Relaxed structures from a DFT study of Mg on Al's site at the threading edge (a-type) dislocation in AlN (P63mc)

They can include metastable forms and reference structures, such as a clean host or a free molecule. Learned potentials proposed many of the starting structures, and made any amorphous part.

The defect in the dipole's cell (Al339MgN340, charge +1), relaxed in r2SCAN:
680
Lattice="26.4386 0 -0.0002 1.6211 26.9622 -0.0001 0 0 9.9566" pbc="T T T"
Al 23.284 19.094 0.027
N 6.082 8.879 1.847
N 8.926 9.107 1.833
N 22.121 16.201 1.846
N 20.742 18.933 1.831
N 18.983 0.142 1.903
N 22.245 0.151 1.897
N 15.704 0.26 1.9
N 25.564 0.302 1.896
N 2.445 0.479 1.895
N 12.386 0.453 1.897
N 5.764 0.649 1.9
N 9.061 0.69 1.905
N 17.407 2.845 1.897
N 20.623 2.8 1.894
N 23.85 2.845 1.895
N 0.687 2.983 1.895
N 14.154 2.977 1.9
N 3.997 3.163 1.899
N 10.83 3.194 1.894
N 7.37 3.38 1.911
N 19.07 5.49 1.89
N 22.218 5.482 1.89
N 15.928 5.581 1.893
N 25.387 5.558 1.892
N 2.149 5.716 1.896
N 12.776 5.747 1.885
N 5.381 5.953 1.905
N 8.549 6.44 1.895
N 17.611 8.237 1.884
N 20.653 8.173 1.882
N 23.704 8.209 1.882
N 26.732 8.343 1.882
N 14.601 8.386 1.886
N 3.254 8.562 1.877
N 11.643 8.563 1.882
N 19.167 10.907 1.876
N 22.153 10.883 1.875
N 25.124 10.997 1.877
N 16.213 11.061 1.88
N 1.608 11.226 1.879
N 13.287 11.26 1.882
N 4.505 11.477 1.869
N 10.445 11.59 1.867
N 7.429 11.674 1.858
N 20.659 13.563 1.866
N 23.61 13.631 1.87
N 17.735 13.724 1.874
N 26.502 13.902 1.881
N 14.827 13.952 1.881
N 2.987 14.116 1.876
N 11.933 14.198 1.875
N 5.935 14.293 1.87
N 8.947 14.316 1.871
N 19.238 16.351 1.863
N 16.361 16.632 1.88
N 24.953 16.581 1.886
N 1.46 16.764 1.88
N 13.442 16.847 1.879
N 4.425 16.933 1.876
N 7.441 17.005 1.876
N 10.461 16.975 1.877
N 17.981 19.286 1.877
N 23.308 19.279 1.9
N 26.284 19.392 1.883
N 15.045 19.492 1.881
N 2.844 19.558 1.879
N 12.033 19.626 1.882
N 5.902 19.663 1.881
N 8.975 19.685 1.882
N 20.32 21.756 1.905
N 16.999 22.028 1.895
N 24.41 21.987 1.877
N 27.518 22.118 1.888
N 13.778 22.22 1.892
N 4.26 22.264 1.888
N 7.433 22.341 1.888
N 10.599 22.326 1.89
N 22.235 24.393 1.919
N 18.893 24.503 1.906
N 25.616 24.584 1.897
N 15.56 24.724 1.898
N 2.508 24.782 1.891
N 5.788 24.932 1.893
N 12.271 24.922 1.897
N 9.035 24.998 1.896
Al 19.008 1.953 2.477
Al 22.242 1.963 2.474
Al 15.76 2.06 2.478
Al 25.516 2.096 2.474
Al 12.472 2.227 2.483
Al 2.378 2.266 2.476
Al 5.716 2.454 2.476
Al 9.063 2.514 2.48
Al 17.479 4.644 2.48
Al 20.641 4.599 2.477
Al 23.817 4.644 2.477
Al 0.586 4.772 2.478
Al 14.326 4.766 2.486
Al 3.827 4.949 2.478
Al 7.16 5.2 2.475
Al 19.115 7.285 2.48
Al 22.189 7.276 2.479
Al 16.061 7.378 2.484
Al 25.26 7.352 2.481
Al 1.857 7.503 2.482
Al 13.049 7.535 2.492
Al 4.81 7.713 2.48
Al 10.047 7.798 2.49
Al 7.578 8.046 2.459
Al 17.649 10.027 2.481
Al 20.655 9.959 2.479
Al 23.67 9.996 2.48
Al 26.653 10.136 2.48
Al 14.687 10.186 2.483
Al 3.143 10.36 2.478
Al 11.748 10.395 2.478
Al 6.028 10.637 2.477
Al 8.914 10.797 2.478
Al 19.158 12.682 2.478
Al 22.152 12.655 2.478
Al 25.127 12.779 2.48
Al 16.218 12.853 2.479
Al 1.595 13.026 2.478
Al 13.301 13.07 2.477
Al 4.51 13.255 2.478
Al 10.413 13.348 2.482
Al 7.443 13.421 2.48
Al 20.643 15.314 2.477
Al 23.633 15.391 2.482
Al 17.723 15.503 2.477
Al 26.494 15.703 2.48
Al 14.833 15.754 2.478
Al 2.99 15.901 2.478
Al 11.917 15.977 2.48
Al 5.949 16.063 2.478
Al 8.943 16.087 2.479
Al 22.122 17.909 2.469
Al 19.269 18.109 2.471
Al 16.442 18.43 2.478
Al 24.862 18.396 2.484
Al 1.393 18.55 2.477
Al 13.499 18.635 2.478
Al 4.399 18.715 2.475
Al 7.443 18.785 2.476
Al 10.487 18.757 2.477
Al 21.63 20.447 2.468
Al 18.518 21.022 2.463
Al 26 21.153 2.452
Al 2.711 21.339 2.464
Al 15.321 21.265 2.469
Al 5.864 21.447 2.472
Al 12.155 21.409 2.473
Al 9.009 21.47 2.473
Al 20.525 23.574 2.472
Al 23.976 23.698 2.482
Al 17.164 23.811 2.472
Al 27.343 23.891 2.459
Al 4.183 24.048 2.469
Al 13.868 24.008 2.473
Al 7.422 24.132 2.472
Al 10.634 24.117 2.474
Al 22.233 26.238 2.473
Al 18.943 26.316 2.475
Al 25.56 26.389 2.461
Al 15.627 26.514 2.476
Al 2.446 26.565 2.472
Al 5.756 26.725 2.473
Al 12.299 26.722 2.475
Al 9.037 26.801 2.473
Al 11.305 4.838 2.575
N 7.538 8.02 4.323
N 6.03 10.618 4.349
N 8.907 10.77 4.332
N 20.636 15.29 4.35
N 22.128 17.857 4.325
N 19.283 18.095 4.341
N 19.008 1.968 4.386
N 22.243 1.984 4.384
N 15.755 2.083 4.387
N 25.518 2.128 4.381
N 2.378 2.297 4.385
N 12.455 2.274 4.39
N 5.72 2.485 4.394
N 9.07 2.549 4.401
N 20.641 4.609 4.379
N 17.478 4.652 4.381
N 23.816 4.658 4.379
N 0.582 4.79 4.379
N 14.314 4.784 4.382
N 3.818 4.965 4.384
N 11.178 4.955 4.358
N 7.148 5.211 4.395
N 19.113 7.282 4.373
N 22.188 7.276 4.372
N 25.256 7.349 4.37
N 16.061 7.368 4.374
N 1.845 7.491 4.368
N 13.058 7.519 4.371
N 4.785 7.689 4.361
N 10.075 7.705 4.372
N 17.64 10.013 4.368
N 20.652 9.95 4.367
N 23.674 9.986 4.367
N 26.663 10.119 4.367
N 14.678 10.166 4.37
N 3.151 10.338 4.367
N 11.738 10.359 4.375
N 22.156 12.643 4.362
N 19.146 12.665 4.362
N 16.202 12.832 4.367
N 25.145 12.758 4.365
N 1.61 13.004 4.368
N 13.284 13.043 4.371
N 4.522 13.237 4.361
N 10.398 13.325 4.358
N 7.447 13.403 4.353
N 23.651 15.364 4.357
N 17.714 15.486 4.361
N 14.822 15.731 4.37
N 26.503 15.682 4.37
N 2.998 15.887 4.367
N 11.907 15.959 4.366
N 5.955 16.051 4.362
N 8.941 16.075 4.363
N 16.453 18.41 4.369
N 24.854 18.364 4.372
N 1.383 18.547 4.371
N 13.504 18.623 4.372
N 4.398 18.71 4.37
N 7.444 18.782 4.37
N 10.489 18.751 4.371
N 21.724 20.529 4.388
N 18.556 21.028 4.396
N 25.962 21.169 4.378
N 2.702 21.346 4.373
N 15.337 21.27 4.387
N 12.162 21.415 4.381
N 5.862 21.455 4.377
N 9.011 21.477 4.378
N 20.53 23.586 4.399
N 23.99 23.714 4.401
N 17.168 23.831 4.39
N 27.338 23.922 4.378
N 13.87 24.029 4.387
N 4.183 24.07 4.381
N 10.635 24.134 4.383
N 7.424 24.15 4.382
N 18.941 26.338 4.391
N 22.24 26.252 4.392
N 25.564 26.434 4.374
N 15.622 26.545 4.388
N 2.447 26.599 4.382
N 5.76 26.754 4.386
N 9.04 26.826 4.389
N 12.297 26.752 4.39
Al 12.762 5.747 4.949
Al 5.35 5.957 4.949
Al 8.499 6.504 4.939
Al 18.986 0.164 4.963
Al 22.25 0.186 4.963
Al 15.702 0.286 4.964
Al 25.572 0.345 4.961
Al 2.446 0.509 4.963
Al 12.383 0.484 4.963
Al 5.762 0.672 4.962
Al 9.057 0.706 4.962
Al 20.626 2.818 4.963
Al 17.411 2.86 4.963
Al 23.853 2.869 4.961
Al 0.685 3.009 4.961
Al 14.157 2.996 4.959
Al 3.99 3.185 4.961
Al 10.827 3.245 4.954
Al 7.361 3.397 4.96
Al 19.074 5.496 4.964
Al 22.218 5.491 4.963
Al 15.934 5.584 4.963
Al 25.381 5.568 4.961
Al 2.134 5.723 4.957
Al 17.611 8.231 4.968
Al 20.653 8.17 4.967
Al 23.704 8.204 4.966
Al 26.728 8.334 4.966
Al 14.605 8.377 4.969
Al 3.244 8.546 4.966
Al 11.639 8.544 4.968
Al 6.071 8.865 4.96
Al 8.909 9.067 4.957
Al 19.161 10.893 4.969
Al 22.155 10.871 4.969
Al 16.203 11.044 4.969
Al 25.134 10.98 4.969
Al 1.619 11.206 4.966
Al 13.277 11.24 4.968
Al 4.514 11.462 4.965
Al 10.424 11.564 4.969
Al 7.432 11.656 4.965
Al 20.653 13.541 4.97
Al 23.625 13.606 4.972
Al 17.722 13.705 4.968
Al 14.811 13.928 4.967
Al 26.52 13.877 4.966
Al 3.002 14.099 4.967
Al 11.913 14.176 4.969
Al 5.945 14.279 4.966
Al 8.941 14.304 4.966
Al 22.124 16.164 4.968
Al 19.236 16.331 4.967
Al 24.966 16.542 4.969
Al 16.352 16.608 4.967
Al 1.469 16.752 4.971
Al 13.431 16.827 4.97
Al 4.434 16.922 4.969
Al 7.442 16.997 4.967
Al 10.455 16.964 4.968
Al 20.783 18.914 4.96
Al 23.269 19.141 4.978
Al 18.008 19.261 4.971
Al 26.265 19.384 4.981
Al 15.058 19.477 4.972
Al 2.841 19.555 4.972
Al 12.037 19.619 4.97
Al 5.902 19.662 4.968
Al 8.976 19.684 4.968
Al 20.33 21.769 4.97
Al 17.008 22.039 4.969
Al 27.529 22.141 4.969
Al 13.781 22.229 4.968
Al 4.257 22.275 4.966
Al 10.6 22.334 4.966
Al 7.433 22.35 4.965
Al 22.229 24.429 4.971
Al 18.889 24.531 4.967
Al 15.558 24.749 4.966
Al 25.66 24.672 4.966
Al 2.514 24.814 4.966
Al 12.268 24.94 4.965
Al 5.789 24.953 4.964
Al 9.034 25.013 4.964
Al 24.506 22.086 5.1
N 6.082 8.879 6.825
N 8.926 9.107 6.812
N 4.505 11.477 6.847
N 10.445 11.59 6.845
N 7.429 11.675 6.836
N 20.658 13.56 6.844
N 23.61 13.629 6.848
N 5.935 14.293 6.849
N 8.947 14.316 6.85
N 22.119 16.194 6.824
N 19.24 16.351 6.842
N 20.75 18.944 6.823
N 26.275 19.393 6.848
N 18.984 0.143 6.876
N 22.248 0.154 6.879
N 15.704 0.26 6.878
N 25.568 0.311 6.871
N 2.446 0.48 6.873
N 12.386 0.453 6.875
N 5.764 0.649 6.878
N 9.061 0.69 6.883
N 17.407 2.845 6.874
N 20.623 2.801 6.873
N 23.851 2.847 6.873
N 0.688 2.986 6.873
N 14.154 2.977 6.878
N 3.998 3.164 6.877
N 10.83 3.194 6.872
N 7.37 3.38 6.889
N 19.07 5.49 6.869
N 22.218 5.483 6.868
N 15.928 5.581 6.871
N 25.387 5.559 6.87
N 2.15 5.717 6.874
N 12.776 5.747 6.863
N 5.381 5.954 6.883
N 8.549 6.44 6.873
N 17.611 8.237 6.862
N 20.653 8.173 6.861
N 23.704 8.209 6.861
N 26.732 8.343 6.86
N 14.601 8.386 6.864
N 3.254 8.563 6.856
N 11.643 8.563 6.86
N 19.167 10.906 6.854
N 22.152 10.882 6.853
N 25.124 10.997 6.855
N 16.213 11.061 6.858
N 1.609 11.226 6.857
N 13.287 11.261 6.86
N 17.735 13.724 6.853
N 26.503 13.901 6.859
N 14.828 13.952 6.859
N 2.987 14.117 6.853
N 11.933 14.198 6.854
N 16.363 16.632 6.858
N 24.953 16.577 6.863
N 1.459 16.767 6.856
N 13.442 16.847 6.857
N 4.425 16.934 6.855
N 7.441 17.005 6.854
N 10.461 16.975 6.856
N 17.988 19.287 6.853
N 23.294 19.255 6.861
N 15.049 19.492 6.859
N 2.841 19.561 6.86
N 12.034 19.626 6.86
N 5.901 19.663 6.859
N 8.975 19.685 6.86
N 20.33 21.756 6.89
N 17.004 22.026 6.876
N 24.38 21.977 6.9
N 27.524 22.123 6.855
N 13.78 22.219 6.871
N 4.259 22.263 6.864
N 7.433 22.341 6.866
N 10.6 22.326 6.868
N 22.228 24.401 6.878
N 18.894 24.502 6.884
N 25.644 24.619 6.863
N 15.561 24.723 6.876
N 2.512 24.784 6.87
N 5.788 24.932 6.871
N 12.272 24.922 6.875
N 9.036 24.998 6.874
Al 7.578 8.046 7.438
Al 21.697 20.464 7.425
Al 18.532 21.022 7.442
Al 15.324 21.265 7.448
Al 19.008 1.953 7.455
Al 22.242 1.966 7.455
Al 15.761 2.06 7.456
Al 25.518 2.101 7.455
Al 12.472 2.226 7.461
Al 2.379 2.267 7.455
Al 5.716 2.454 7.455
Al 9.063 2.514 7.458
Al 17.479 4.644 7.458
Al 20.641 4.6 7.456
Al 23.818 4.645 7.456
Al 0.586 4.774 7.457
Al 14.326 4.766 7.464
Al 3.827 4.95 7.456
Al 7.16 5.2 7.453
Al 19.115 7.285 7.459
Al 22.189 7.276 7.458
Al 16.061 7.378 7.462
Al 25.26 7.352 7.459
Al 1.857 7.503 7.461
Al 13.049 7.535 7.471
Al 4.81 7.713 7.458
Al 10.047 7.798 7.468
Al 17.649 10.027 7.459
Al 20.654 9.959 7.458
Al 23.67 9.996 7.458
Al 26.654 10.136 7.459
Al 14.687 10.186 7.461
Al 3.143 10.361 7.456
Al 11.748 10.395 7.456
Al 6.028 10.637 7.455
Al 8.914 10.797 7.457
Al 19.157 12.68 7.457
Al 22.152 12.654 7.456
Al 25.127 12.778 7.458
Al 16.218 12.854 7.457
Al 1.595 13.026 7.456
Al 13.302 13.07 7.455
Al 4.51 13.255 7.456
Al 10.413 13.348 7.46
Al 7.443 13.421 7.458
Al 20.641 15.309 7.456
Al 23.633 15.388 7.46
Al 17.724 15.504 7.456
Al 26.495 15.702 7.457
Al 14.834 15.754 7.456
Al 2.989 15.902 7.456
Al 11.918 15.977 7.458
Al 5.948 16.064 7.457
Al 8.943 16.087 7.458
Al 22.119 17.897 7.45
Al 19.274 18.108 7.453
Al 16.446 18.43 7.456
Al 24.858 18.389 7.459
Al 1.388 18.552 7.459
Al 13.501 18.635 7.456
Al 4.397 18.715 7.455
Al 7.442 18.785 7.455
Al 10.488 18.757 7.455
Al 26 21.155 7.47
Al 2.71 21.341 7.454
Al 5.863 21.448 7.451
Al 12.156 21.409 7.451
Al 9.009 21.47 7.452
Al 20.531 23.576 7.451
Al 23.989 23.72 7.464
Al 17.166 23.81 7.451
Al 27.345 23.895 7.451
Al 4.184 24.047 7.45
Al 13.869 24.008 7.451
Al 7.422 24.131 7.451
Al 10.634 24.116 7.452
Al 22.233 26.239 7.455
Al 18.944 26.317 7.452
Al 25.568 26.401 7.462
Al 15.627 26.513 7.454
Al 2.447 26.568 7.452
Al 5.756 26.725 7.451
Al 12.299 26.722 7.453
Al 9.037 26.801 7.452
Al 11.305 4.838 7.553
N 11.177 4.955 9.336
N 25.256 7.349 9.349
N 1.845 7.491 9.346
N 13.058 7.519 9.349
N 4.785 7.688 9.34
N 7.538 8.019 9.301
N 17.64 10.013 9.346
N 20.652 9.95 9.345
N 23.674 9.986 9.345
N 26.663 10.118 9.345
N 14.678 10.166 9.349
N 3.152 10.336 9.345
N 6.03 10.618 9.328
N 8.907 10.77 9.31
N 22.155 12.642 9.34
N 19.146 12.664 9.34
N 16.203 12.833 9.345
N 25.145 12.756 9.343
N 1.611 13.001 9.346
N 13.285 13.043 9.35
N 4.524 13.235 9.339
N 10.398 13.325 9.336
N 7.447 13.402 9.331
N 20.636 15.289 9.328
N 23.651 15.362 9.336
N 17.716 15.488 9.339
N 14.824 15.731 9.348
N 26.508 15.674 9.348
N 3.003 15.881 9.345
N 11.908 15.959 9.344
N 5.956 16.05 9.341
N 8.941 16.075 9.341
N 22.128 17.853 9.304
N 19.29 18.099 9.319
N 16.457 18.411 9.347
N 4.402 18.709 9.348
N 7.445 18.782 9.348
N 10.49 18.751 9.349
N 26.043 21.112 9.332
N 23.948 23.845 9.334
N 19.002 1.977 9.364
N 22.244 1.986 9.363
N 15.754 2.085 9.365
N 25.52 2.125 9.361
N 2.379 2.295 9.363
N 12.454 2.274 9.368
N 5.72 2.485 9.372
N 9.07 2.549 9.379
N 20.641 4.61 9.358
N 17.476 4.655 9.359
N 23.817 4.658 9.357
N 0.582 4.789 9.358
N 14.313 4.785 9.361
N 3.817 4.965 9.362
N 7.148 5.21 9.373
N 19.113 7.282 9.351
N 22.188 7.276 9.35
N 16.06 7.369 9.352
N 10.075 7.705 9.351
N 11.738 10.36 9.353
N 24.864 18.35 9.352
N 1.395 18.526 9.351
N 13.505 18.623 9.35
N 21.792 20.554 9.368
N 18.57 21.026 9.375
N 2.711 21.349 9.359
N 15.34 21.27 9.365
N 12.164 21.415 9.359
N 5.865 21.456 9.356
N 9.013 21.477 9.356
N 20.534 23.597 9.38
N 17.17 23.832 9.368
N 27.328 23.917 9.364
N 13.871 24.029 9.365
N 4.182 24.07 9.361
N 10.636 24.134 9.362
N 7.425 24.15 9.361
N 18.937 26.343 9.369
N 22.216 26.285 9.372
N 25.571 26.43 9.369
N 15.621 26.545 9.366
N 2.447 26.596 9.362
N 5.76 26.754 9.365
N 9.04 26.826 9.367
N 12.297 26.752 9.369
Mg 24.181 21.897 9.786
Al 18.978 0.176 9.943
Al 22.25 0.181 9.934
Al 15.701 0.287 9.942
Al 25.569 0.336 9.94
Al 2.445 0.507 9.941
Al 12.382 0.484 9.941
Al 5.762 0.671 9.94
Al 9.057 0.706 9.94
Al 20.626 2.817 9.941
Al 17.408 2.865 9.942
Al 23.853 2.867 9.939
Al 0.685 3.007 9.939
Al 14.156 2.997 9.937
Al 3.99 3.184 9.939
Al 10.826 3.245 9.932
Al 7.361 3.397 9.938
Al 19.073 5.497 9.942
Al 22.218 5.49 9.941
Al 15.933 5.585 9.941
Al 25.381 5.567 9.939
Al 2.134 5.722 9.936
Al 12.762 5.747 9.927
Al 5.35 5.957 9.928
Al 8.499 6.504 9.917
Al 17.611 8.231 9.946
Al 20.653 8.169 9.945
Al 23.704 8.204 9.944
Al 26.728 8.333 9.944
Al 14.605 8.378 9.948
Al 3.244 8.545 9.944
Al 11.639 8.544 9.946
Al 6.071 8.865 9.938
Al 8.909 9.067 9.935
Al 19.161 10.893 9.948
Al 22.155 10.87 9.948
Al 16.204 11.045 9.947
Al 25.135 10.979 9.947
Al 1.619 11.204 9.944
Al 13.276 11.24 9.947
Al 4.514 11.46 9.943
Al 10.424 11.564 9.947
Al 7.433 11.655 9.943
Al 20.653 13.54 9.949
Al 17.722 13.706 9.946
Al 14.812 13.929 9.946
Al 26.522 13.873 9.945
Al 3.004 14.096 9.946
Al 11.913 14.176 9.947
Al 5.945 14.279 9.944
Al 8.942 14.304 9.944
Al 22.124 16.16 9.949
Al 19.238 16.334 9.946
Al 24.972 16.533 9.948
Al 16.353 16.608 9.946
Al 1.474 16.744 9.95
Al 13.432 16.827 9.948
Al 4.434 16.922 9.946
Al 7.443 16.998 9.945
Al 10.456 16.964 9.947
Al 20.792 18.928 9.928
Al 2.841 19.555 9.945
Al 12.038 19.619 9.948
Al 5.903 19.663 9.946
Al 8.977 19.684 9.946
Al 20.343 21.78 9.94
Al 17.013 22.04 9.945
Al 27.493 22.12 9.937
Al 13.783 22.229 9.946
Al 4.257 22.276 9.944
Al 10.601 22.334 9.944
Al 7.434 22.351 9.944
Al 18.891 24.534 9.943
Al 22.249 24.46 9.937
Al 25.6 24.621 9.931
Al 15.559 24.749 9.944
Al 2.503 24.805 9.94
Al 12.268 24.939 9.943
Al 5.787 24.953 9.942
Al 9.034 25.013 9.942
Al 23.625 13.605 9.95
Al 18.012 19.261 9.952
Al 26.282 19.388 9.951
Al 15.06 19.477 9.951
